Relaxed point defects in GeSn2PbTe4 (R3m)

Each is one defect in a periodic cell, named by the atoms that it adds and removes. Nearby atoms may have rearranged, and its site needn't be the most stable one. Unless it was free, the lattice is the bulk crystal's, which may come from another functional.

Te in place of one Sn atom (Ge7Pb7Sn13Te29, charge -2), relaxed in r2SCAN+rVV10:
56
Lattice="-11.0445 -3.8259 0 -8.8356 7.6518 0 -2.2089 -1.2753 -14.7261" pbc="T T T"
Te -13.228 -2.515 -13.318
Te -8.835 -2.483 -13.349
Te -19.855 1.319 -13.336
Te -11.075 1.336 -13.331
Te -15.471 1.392 -13.281
Te -13.243 5.198 -13.296
Te -6.584 1.341 -13.228
Sn -17.664 -0.093 -11.379
Sn -13.243 -0.13 -11.379
Sn -8.779 -0.068 -11.422
Sn -4.474 -0.03 -11.386
Sn -11.028 3.738 -11.382
Sn -11.027 -3.848 -11.34
Sn -15.429 3.734 -11.336
Te -11.059 -1.245 -9.707
Te -8.885 2.638 -9.655
Te -15.509 -1.153 -9.576
Te -6.7 -1.17 -9.58
Te -13.261 2.62 -9.627
Te -17.679 2.67 -9.564
Te -11.055 6.482 -9.594
Pb -6.671 1.267 -7.575
Pb -13.292 -2.593 -7.526
Pb -11.045 1.24 -7.534
Pb -15.475 1.256 -7.477
Pb -8.85 5.041 -7.532
Pb -13.266 5.081 -7.543
Pb -8.957 -2.617 -7.42
Te -11.079 3.771 -5.87
Te -4.541 0.148 -5.805
Te -15.522 3.957 -5.667
Te -11.217 -3.795 -5.554
Te -13.284 0.141 -5.619
Te -8.887 0.102 -5.622
Te -6.647 3.951 -5.618
Sn -6.636 -1.287 -3.709
Sn -13.219 2.527 -3.695
Sn -8.88 2.505 -3.705
Sn -11.052 -1.385 -3.646
Sn -17.665 2.437 -3.645
Sn -4.366 2.418 -3.644
Te -11.204 6.271 -3.637
Te -6.684 1.391 -1.958
Te -8.842 -2.438 -1.934
Te -15.445 1.347 -1.946
Te -11.092 1.399 -1.919
Te -13.262 5.297 -1.895
Te -2.222 1.433 -1.745
Te -8.67 5.042 -1.738
Ge -10.975 3.656 -0.15
Ge -6.724 3.788 -0.216
Ge -8.763 7.398 -0.165
Ge -13.193 -0.199 -0.07
Ge -8.741 -0.189 -0.133
Ge -4.306 -0.107 -0.098
Ge -15.389 3.599 -0.092

Te in place of one Sn atom (Ge7Pb7Sn13Te29, charge -4), loosely relaxed in r2SCAN+rVV10:
56
Lattice="-11.0445 -3.8259 0 -8.8356 7.6518 0 -2.2089 -1.2753 -14.7261" pbc="T T T"
Te -8.832 -2.468 -13.26
Te -11.084 1.328 -13.33
Te -6.613 1.399 -13.32
Te -13.312 5.167 -13.32
Te -13.203 -2.498 -13.247
Te -20.027 1.245 -13.21
Te -15.486 1.363 -13.152
Sn -8.785 0.034 -11.465
Sn -11.109 3.78 -11.496
Sn -17.742 -0.048 -11.42
Sn -4.478 0.012 -11.439
Sn -11.04 -3.896 -11.325
Sn -13.22 -0.091 -11.345
Sn -15.429 3.731 -11.298
Te -10.981 -1.211 -9.689
Te -6.708 -1.12 -9.657
Te -9.069 2.727 -9.674
Te -15.548 -1.146 -9.623
Te -13.306 2.512 -9.561
Te -11.1 6.436 -9.613
Te -17.698 2.65 -9.534
Pb -6.935 1.389 -7.772
Pb -13.198 -2.561 -7.684
Pb -13.244 5.029 -7.614
Pb -8.835 -2.585 -7.387
Pb -15.45 1.24 -7.431
Pb -11.02 1.276 -7.414
Pb -8.823 5.1 -7.425
Te -4.697 0.204 -6.353
Te -11.106 -3.693 -5.68
Te -11.105 3.861 -5.731
Te -13.298 0.007 -5.58
Te -8.821 0.089 -5.593
Te -15.441 3.914 -5.588
Te -6.648 3.897 -5.583
Sn -5.898 -1.285 -3.722
Te -2.977 -0.849 -3.706
Sn -4.096 1.858 -3.736
Sn -13.218 2.418 -3.704
Sn -8.796 2.471 -3.68
Sn -10.945 -1.361 -3.567
Sn -17.634 2.453 -3.627
Te -8.789 -2.496 -1.872
Te -15.475 1.327 -1.902
Te -11.062 1.387 -1.893
Te -6.673 1.35 -1.883
Te -8.87 5.144 -1.873
Te -13.071 -2.255 -1.578
Te -13.413 4.825 -1.516
Ge -6.797 3.838 -0.289
Ge -8.652 -0.165 -0.191
Ge -19.765 3.678 -0.245
Ge -4.394 -0.339 -0.146
Ge -15.377 3.566 -0.12
Ge -11.025 3.728 -0.105
Ge -13.078 -0.085 0

Te in place of one Sn atom (Ge7Pb7Sn13Te29, charge +1, atomic moments summing to 0.6 μB), loosely relaxed in r2SCAN+rVV10:
56
Lattice="-11.0445 -3.8259 0 -8.8356 7.6518 0 -2.2089 -1.2753 -14.7261" pbc="T T T"
Te -8.83 -2.479 -13.358
Te -19.906 1.36 -13.356
Te -13.266 -2.478 -13.341
Te -11.071 1.321 -13.347
Te -15.482 1.391 -13.318
Te -6.672 1.359 -13.338
Te -13.265 5.2 -13.299
Sn -8.827 -0.102 -11.356
Sn -11.003 -3.872 -11.338
Sn -17.655 -0.06 -11.308
Sn -13.245 -0.089 -11.341
Sn -4.41 -0.08 -11.322
Sn -10.995 3.723 -11.335
Sn -15.441 3.762 -11.33
Te -11.088 -1.225 -9.67
Te -15.49 -1.169 -9.613
Te -6.677 -1.172 -9.616
Te -13.269 2.633 -9.639
Te -8.838 2.625 -9.63
Te -17.696 2.663 -9.619
Te -11.069 6.475 -9.643
Pb -13.241 -2.598 -7.47
Pb -8.88 -2.576 -7.466
Pb -15.457 1.238 -7.487
Pb -11.044 1.227 -7.495
Pb -8.827 5.043 -7.5
Pb -13.253 5.062 -7.534
Pb -6.579 1.221 -7.426
Te -11.091 3.787 -5.828
Te -15.517 3.943 -5.688
Te -11.097 -3.751 -5.636
Te -13.286 0.111 -5.642
Te -8.845 0.108 -5.627
Te -4.383 0.071 -5.602
Te -6.641 3.929 -5.647
Sn -6.645 -1.321 -3.712
Sn -17.619 2.516 -3.717
Sn -13.236 2.488 -3.673
Sn -8.856 2.495 -3.689
Sn -11.043 -1.369 -3.647
Sn -4.391 2.481 -3.628
Te -11.04 6.178 -3.425
Te -8.86 -2.457 -1.954
Te -15.486 1.383 -1.961
Te -6.695 1.375 -1.972
Te -11.089 1.367 -1.941
Te -13.318 5.198 -1.865
Te -8.87 5.213 -1.884
Te -2.236 1.488 -1.813
Ge -8.743 -0.184 -0.134
Ge -13.182 -0.138 -0.108
Ge -4.314 -0.099 -0.063
Ge -15.419 3.61 -0.106
Ge -11.004 3.602 -0.121
Ge -6.58 3.604 -0.126
Ge -8.786 7.584 -0.071

Te in place of one Ge atom (Ge6Pb7Sn14Te29, charge +2), loosely relaxed in r2SCAN+rVV10:
56
Lattice="-11.0445 -3.8259 0 -8.8356 7.6518 0 -2.2089 -1.2753 -14.7261" pbc="T T T"
Te -8.863 -2.491 -13.328
Te -13.26 -2.449 -13.29
Te -15.473 1.345 -13.321
Te -11.067 1.338 -13.337
Te -6.643 1.344 -13.324
Te -19.742 1.311 -13.248
Te -13.44 5.106 -13.229
Sn -8.815 -0.087 -11.358
Sn -11.022 -3.843 -11.258
Sn -17.669 -0.119 -11.343
Sn -4.415 -0.057 -11.287
Sn -13.223 -0.042 -11.326
Sn -15.466 3.708 -11.328
Sn -11.017 3.726 -11.331
Te -15.506 -1.146 -9.657
Te -13.276 2.653 -9.651
Te -11.09 -1.155 -9.62
Te -6.665 -1.189 -9.637
Te -8.861 2.641 -9.628
Te -17.69 2.666 -9.615
Te -11.081 6.477 -9.611
Pb -13.237 -2.578 -7.471
Pb -8.824 -2.566 -7.453
Pb -6.638 1.249 -7.489
Pb -11.034 1.276 -7.453
Pb -13.262 5.116 -7.478
Pb -8.823 5.068 -7.474
Pb -15.444 1.269 -7.442
Te -11.076 -3.711 -5.66
Te -4.453 0.126 -5.656
Te -6.632 3.928 -5.652
Te -11.087 3.954 -5.67
Te -13.262 0.102 -5.648
Te -8.859 0.13 -5.65
Te -15.492 3.953 -5.645
Sn -11.03 -1.348 -3.653
Sn -6.591 -1.33 -3.681
Sn -17.627 2.488 -3.682
Sn -13.24 2.467 -3.652
Sn -4.414 2.508 -3.659
Sn -11.051 6.325 -3.693
Sn -8.842 2.441 -3.624
Te -8.818 -2.454 -1.969
Te -8.877 5.093 -2.013
Te -13.292 5.196 -1.958
Te -11.079 1.347 -1.923
Te -15.485 1.371 -1.929
Te -6.656 1.366 -1.933
Te -2.24 1.369 -1.926
Ge -15.336 3.663 -0.165
Ge -13.187 -0.193 -0.113
Ge -8.759 -0.183 -0.12
Ge -4.424 -0.182 -0.137
Ge -10.99 3.607 -0.115
Ge -6.551 3.627 -0.13
Te -8.764 7.42 -0.021
